Relaxed structures from a DFT study of cyclo[C(CH2CH3)(O)CHCCHCH] adsorbed on Ir(211)

They can include metastable forms and reference structures, such as a clean host or a free molecule. Learned potentials proposed many of the starting structures, and made any amorphous part.

A slab (C7H8Ir72O), relaxed in rev-vdW-DF2 with the first 36 atoms held:
88
Lattice="10.5678 0 0 -2.1136 10.3543 0 0 0 27.5" pbc="T T F"
Ir 9.511 0.863 6
Ir 7.397 2.589 6
Ir 5.284 4.314 6
Ir 3.17 6.04 6
Ir 1.057 7.766 6
Ir -1.057 9.492 6
Ir 3.523 0 6.788
Ir 1.409 1.726 6.788
Ir -0.705 3.451 6.788
Ir 7.75 5.177 6.788
Ir 5.636 6.903 6.788
Ir 3.523 8.629 6.788
Ir 5.988 0.863 7.575
Ir 3.875 2.589 7.575
Ir 1.761 4.314 7.575
Ir -0.352 6.04 7.575
Ir 8.102 7.766 7.575
Ir 5.988 9.492 7.575
Ir 0 0 8.363
Ir 8.454 1.726 8.363
Ir 6.341 3.451 8.363
Ir 4.227 5.177 8.363
Ir 2.114 6.903 8.363
Ir 0 8.629 8.363
Ir 2.466 0.863 9.151
Ir 0.352 2.589 9.151
Ir 8.806 4.314 9.151
Ir 6.693 6.04 9.151
Ir 4.579 7.766 9.151
Ir 2.466 9.492 9.151
Ir 7.045 0 9.938
Ir 4.932 1.726 9.938
Ir 2.818 3.451 9.938
Ir 0.705 5.177 9.938
Ir -1.409 6.903 9.938
Ir 7.045 8.629 9.938
Ir 9.492 0.844 10.723
Ir 7.382 2.569 10.719
Ir 5.27 4.299 10.721
Ir 3.162 6.024 10.724
Ir 1.048 7.754 10.715
Ir -1.069 9.475 10.72
Ir 1.383 1.705 11.463
Ir 9.852 3.43 11.46
Ir 7.728 5.157 11.467
Ir 5.629 6.869 11.485
Ir 3.516 8.601 11.466
Ir 1.392 10.342 11.451
Ir -0.331 6.016 12.241
Ir 5.998 0.859 12.253
Ir 3.86 2.608 12.261
Ir 1.759 4.342 12.29
Ir 8.079 7.762 12.275
Ir 6.02 9.483 12.3
Ir 8.457 1.721 13.135
Ir 6.32 3.448 13.127
Ir 4.222 5.182 13.141
Ir 2.118 6.904 13.135
Ir 0.03 8.651 13.116
Ir 8.441 10.342 13.148
Ir 2.465 0.853 13.78
Ir 0.346 2.573 13.778
Ir 8.748 4.266 13.774
Ir 4.579 7.774 13.787
Ir 2.45 9.491 13.78
Ir 6.695 6 13.908
Ir 4.874 1.665 14.498
Ir 2.744 3.384 14.52
Ir -1.352 6.984 14.459
Ir 4.85 10.324 14.508
Ir 7.001 8.572 14.612
Ir 0.594 5.081 14.654
C 8.391 4.605 15.829
C -0.974 5.494 15.991
C 7.164 5.484 15.978
H 8.402 3.622 16.321
H 6.264 4.979 16.359
O 7.028 7.957 16.46
C 9.142 6.744 16.565
C 7.622 6.705 16.84
H -0.795 7.466 17.093
C 7.272 6.534 18.328
H 6.173 6.552 18.41
H 7.418 4.36 18.542
H 7.643 7.434 18.847
H 8.933 5.225 18.892
C 7.837 5.276 18.984
H 7.593 5.266 20.055

A slab (C7H8Ir72O), relaxed in rev-vdW-DF2 with the first 36 atoms held:
88
Lattice="10.5678 0 0 -2.1136 10.3543 0 0 0 27.5" pbc="T T F"
Ir 9.511 0.863 6
Ir 7.397 2.589 6
Ir 5.284 4.314 6
Ir 3.17 6.04 6
Ir 1.057 7.766 6
Ir -1.057 9.492 6
Ir 3.523 0 6.788
Ir 1.409 1.726 6.788
Ir -0.705 3.451 6.788
Ir 7.75 5.177 6.788
Ir 5.636 6.903 6.788
Ir 3.523 8.629 6.788
Ir 5.988 0.863 7.575
Ir 3.875 2.589 7.575
Ir 1.761 4.314 7.575
Ir -0.352 6.04 7.575
Ir 8.102 7.766 7.575
Ir 5.988 9.492 7.575
Ir 0 0 8.363
Ir 8.454 1.726 8.363
Ir 6.341 3.451 8.363
Ir 4.227 5.177 8.363
Ir 2.114 6.903 8.363
Ir 0 8.629 8.363
Ir 2.466 0.863 9.151
Ir 0.352 2.589 9.151
Ir 8.806 4.314 9.151
Ir 6.693 6.04 9.151
Ir 4.579 7.766 9.151
Ir 2.466 9.492 9.151
Ir 7.045 0 9.938
Ir 4.932 1.726 9.938
Ir 2.818 3.451 9.938
Ir 0.705 5.177 9.938
Ir -1.409 6.903 9.938
Ir 7.045 8.629 9.938
Ir 9.5 0.85 10.705
Ir 7.37 2.574 10.726
Ir 5.264 4.293 10.739
Ir 3.159 6.039 10.702
Ir 1.053 7.759 10.706
Ir -1.067 9.472 10.701
Ir 1.381 1.704 11.48
Ir 9.847 3.43 11.472
Ir 7.722 5.142 11.472
Ir 5.615 6.883 11.46
Ir 3.504 8.608 11.461
Ir 1.387 10.33 11.462
Ir 1.752 4.314 12.246
Ir -0.343 6.042 12.241
Ir 8.113 7.775 12.244
Ir 6.006 0.847 12.257
Ir 3.869 2.594 12.262
Ir 5.989 9.497 12.254
Ir 8.456 1.716 13.116
Ir 4.21 5.188 13.132
Ir 2.109 6.89 13.147
Ir 0.011 8.617 13.125
Ir -2.094 10.313 13.069
Ir 6.361 3.493 13.171
Ir 2.459 0.848 13.793
Ir 8.797 4.367 13.842
Ir 6.676 6.074 13.779
Ir 4.554 7.768 13.789
Ir 2.456 9.479 13.777
Ir 0.322 2.519 13.928
Ir 4.825 1.604 14.527
Ir 2.725 3.375 14.496
Ir 0.676 5.136 14.503
Ir 9.11 6.882 14.501
Ir 7.004 8.548 14.496
Ir 4.932 10.347 14.604
C 9.257 2.019 15.087
O 6.081 3.081 15.254
C 8.549 3.237 15.607
C 8.7 0.848 15.826
C 7.181 2.751 16.153
H 9.345 0.091 16.29
C 7.389 1.224 16.317
H 9.119 3.735 16.409
H 5.862 5.187 16.714
H 7.576 5.402 17.133
H 6.961 0.761 17.213
C 6.642 4.904 17.437
C 6.804 3.387 17.496
H 5.864 2.916 17.832
H 7.581 3.108 18.23
H 6.356 5.301 18.421

A slab (C7H8Ir72O), relaxed in rev-vdW-DF2 with the first 36 atoms held:
88
Lattice="10.5678 0 0 -2.1136 10.3543 0 0 0 27.5" pbc="T T F"
Ir 9.511 0.863 6
Ir 7.397 2.589 6
Ir 5.284 4.314 6
Ir 3.17 6.04 6
Ir 1.057 7.766 6
Ir -1.057 9.492 6
Ir 3.523 0 6.788
Ir 1.409 1.726 6.788
Ir -0.705 3.451 6.788
Ir 7.75 5.177 6.788
Ir 5.636 6.903 6.788
Ir 3.523 8.629 6.788
Ir 5.988 0.863 7.575
Ir 3.875 2.589 7.575
Ir 1.761 4.314 7.575
Ir -0.352 6.04 7.575
Ir 8.102 7.766 7.575
Ir 5.988 9.492 7.575
Ir 0 0 8.363
Ir 8.454 1.726 8.363
Ir 6.341 3.451 8.363
Ir 4.227 5.177 8.363
Ir 2.114 6.903 8.363
Ir 0 8.629 8.363
Ir 2.466 0.863 9.151
Ir 0.352 2.589 9.151
Ir 8.806 4.314 9.151
Ir 6.693 6.04 9.151
Ir 4.579 7.766 9.151
Ir 2.466 9.492 9.151
Ir 7.045 0 9.938
Ir 4.932 1.726 9.938
Ir 2.818 3.451 9.938
Ir 0.705 5.177 9.938
Ir -1.409 6.903 9.938
Ir 7.045 8.629 9.938
Ir 9.495 0.839 10.739
Ir 7.389 2.559 10.726
Ir 5.273 4.301 10.705
Ir 3.153 6.026 10.701
Ir 1.051 7.761 10.706
Ir -1.056 9.48 10.702
Ir 1.394 1.701 11.46
Ir 9.835 3.417 11.472
Ir 7.733 5.157 11.473
Ir 5.62 6.871 11.48
Ir 3.503 8.602 11.462
Ir 1.392 10.332 11.462
Ir 1.767 4.327 12.245
Ir -0.351 6.051 12.242
Ir 8.103 7.757 12.246
Ir 5.969 0.877 12.258
Ir 3.879 2.591 12.255
Ir 5.995 9.488 12.262
Ir 6.33 3.451 13.114
Ir 4.181 5.189 13.07
Ir 2.1 6.911 13.126
Ir -0.012 8.622 13.148
Ir -2.099 10.34 13.132
Ir 8.492 1.754 13.166
Ir 2.474 0.839 13.789
Ir 0.389 2.579 13.781
Ir 8.861 4.316 13.841
Ir 4.567 7.757 13.793
Ir 2.456 9.479 13.777
Ir 6.629 5.997 13.928
Ir 2.747 3.394 14.498
Ir 0.694 5.124 14.501
Ir 9.123 6.866 14.503
Ir 6.989 8.522 14.496
Ir 4.835 10.229 14.525
Ir 4.926 1.727 14.606
C 6.464 4.295 15.086
O 8.151 1.402 15.246
C 7.798 3.848 15.601
C 5.434 3.511 15.83
C 7.609 2.41 16.147
C 6.071 2.303 16.32
H 4.566 3.989 16.3
H 8.177 4.503 16.403
H 5.701 1.792 17.215
H 8.818 0.091 17.337
H 9.402 2.522 17.302
C 8.356 2.213 17.473
C 8.316 0.789 18.022
H 7.285 0.431 18.172
H 7.928 2.922 18.203
H 8.828 0.74 18.993

A slab (C7H8Ir72O), relaxed in rev-vdW-DF2 with the first 36 atoms held:
88
Lattice="10.5678 0 0 -2.1136 10.3543 0 0 0 27.5" pbc="T T F"
Ir 9.511 0.863 6
Ir 7.397 2.589 6
Ir 5.284 4.314 6
Ir 3.17 6.04 6
Ir 1.057 7.766 6
Ir -1.057 9.492 6
Ir 3.523 0 6.788
Ir 1.409 1.726 6.788
Ir -0.705 3.451 6.788
Ir 7.75 5.177 6.788
Ir 5.636 6.903 6.788
Ir 3.523 8.629 6.788
Ir 5.988 0.863 7.575
Ir 3.875 2.589 7.575
Ir 1.761 4.314 7.575
Ir -0.352 6.04 7.575
Ir 8.102 7.766 7.575
Ir 5.988 9.492 7.575
Ir 0 0 8.363
Ir 8.454 1.726 8.363
Ir 6.341 3.451 8.363
Ir 4.227 5.177 8.363
Ir 2.114 6.903 8.363
Ir 0 8.629 8.363
Ir 2.466 0.863 9.151
Ir 0.352 2.589 9.151
Ir 8.806 4.314 9.151
Ir 6.693 6.04 9.151
Ir 4.579 7.766 9.151
Ir 2.466 9.492 9.151
Ir 7.045 0 9.938
Ir 4.932 1.726 9.938
Ir 2.818 3.451 9.938
Ir 0.705 5.177 9.938
Ir -1.409 6.903 9.938
Ir 7.045 8.629 9.938
Ir 9.496 0.844 10.719
Ir 7.384 2.573 10.721
Ir 5.276 4.298 10.724
Ir 3.162 6.028 10.715
Ir 1.044 7.749 10.72
Ir -1.076 9.473 10.723
Ir 1.397 1.704 11.461
Ir 9.842 3.431 11.467
Ir 7.742 5.144 11.483
Ir 5.63 6.875 11.466
Ir 3.506 8.616 11.451
Ir 1.383 10.334 11.463
Ir 1.783 4.29 12.241
Ir 5.974 0.882 12.261
Ir 3.874 2.617 12.29
Ir -0.375 6.036 12.274
Ir 8.134 7.758 12.301
Ir 5.998 9.488 12.253
Ir 8.435 1.722 13.126
Ir 6.337 3.456 13.141
Ir 4.232 5.178 13.136
Ir 2.144 6.926 13.116
Ir -0.012 8.617 13.148
Ir -2.11 10.35 13.136
Ir 2.461 0.848 13.778
Ir 0.296 2.539 13.776
Ir 6.692 6.048 13.787
Ir 4.564 7.765 13.78
Ir 2.466 9.482 13.78
Ir 8.811 4.274 13.903
Ir 4.858 1.658 14.521
Ir 0.763 5.259 14.458
Ir 6.964 8.598 14.509
Ir 4.875 10.293 14.498
Ir 9.114 6.846 14.612
Ir 2.709 3.357 14.655
C -0.059 2.879 15.833
C 1.141 3.77 15.992
C 9.279 3.755 15.968
H -0.052 1.899 16.333
H 8.383 3.24 16.34
O 9.144 6.231 16.462
C 0.684 5.018 16.563
C -0.838 4.976 16.834
H 1.308 5.745 17.091
H 7.37 3.982 18.137
C 9.408 4.765 18.323
H 7.468 5.746 18.33
H -0.709 3.806 18.63
C 7.914 4.793 18.644
H -0.64 5.558 18.887
H 7.753 4.675 19.724

A slab (C7H8Ir72O), relaxed in rev-vdW-DF2 with the first 36 atoms held:
88
Lattice="10.5678 0 0 -2.1136 10.3543 0 0 0 27.5" pbc="T T F"
Ir 9.511 0.863 6
Ir 7.397 2.589 6
Ir 5.284 4.314 6
Ir 3.17 6.04 6
Ir 1.057 7.766 6
Ir -1.057 9.492 6
Ir 3.523 0 6.788
Ir 1.409 1.726 6.788
Ir -0.705 3.451 6.788
Ir 7.75 5.177 6.788
Ir 5.636 6.903 6.788
Ir 3.523 8.629 6.788
Ir 5.988 0.863 7.575
Ir 3.875 2.589 7.575
Ir 1.761 4.314 7.575
Ir -0.352 6.04 7.575
Ir 8.102 7.766 7.575
Ir 5.988 9.492 7.575
Ir 0 0 8.363
Ir 8.454 1.726 8.363
Ir 6.341 3.451 8.363
Ir 4.227 5.177 8.363
Ir 2.114 6.903 8.363
Ir 0 8.629 8.363
Ir 2.466 0.863 9.151
Ir 0.352 2.589 9.151
Ir 8.806 4.314 9.151
Ir 6.693 6.04 9.151
Ir 4.579 7.766 9.151
Ir 2.466 9.492 9.151
Ir 7.045 0 9.938
Ir 4.932 1.726 9.938
Ir 2.818 3.451 9.938
Ir 0.705 5.177 9.938
Ir -1.409 6.903 9.938
Ir 7.045 8.629 9.938
Ir 9.494 0.841 10.747
Ir 7.389 2.563 10.736
Ir 5.266 4.3 10.707
Ir 3.172 6.045 10.694
Ir 1.043 7.748 10.713
Ir -1.081 9.483 10.739
Ir 7.731 5.158 11.439
Ir 1.38 1.703 11.469
Ir 9.854 3.418 11.454
Ir 5.617 6.877 11.453
Ir 3.501 8.606 11.452
Ir 1.391 10.333 11.45
Ir 3.876 2.59 12.242
Ir 1.781 4.335 12.232
Ir -0.356 6.048 12.24
Ir 6.011 0.859 12.257
Ir 8.096 7.804 12.286
Ir 6.004 9.484 12.288
Ir 6.335 3.458 13.136
Ir 4.214 5.166 13.135
Ir 2.102 6.899 13.139
Ir 0.003 8.638 13.133
Ir 8.421 1.736 13.264
Ir 8.45 10.295 13.418
Ir 2.501 0.839 13.776
Ir 0.381 2.645 13.831
Ir 8.783 4.348 13.752
Ir 6.668 5.974 13.758
Ir 4.521 7.726 13.766
Ir 2.441 9.467 13.786
Ir 4.872 1.666 14.49
Ir 2.798 3.39 14.492
Ir 0.658 5.149 14.492
Ir 9.129 6.809 14.485
Ir 6.901 8.402 14.549
Ir 4.834 10.228 14.548
C 9.991 1.617 15.223
C 8.581 1.791 15.535
C 10.429 0.317 15.646
H 8.162 2.771 15.783
H 0.896 0.156 15.966
C 8.065 0.566 16.19
O 7.086 8.709 16.46
C 7.227 10.108 16.591
H 7.342 0.724 17.003
C 9.753 0.058 18.048
H 9.85 1.152 18.159
H -1.923 9.984 18.197
H 6.565 8.754 18.95
H 5.675 10.292 19.012
C 6.674 9.839 19.083
H 7.051 10.026 20.098
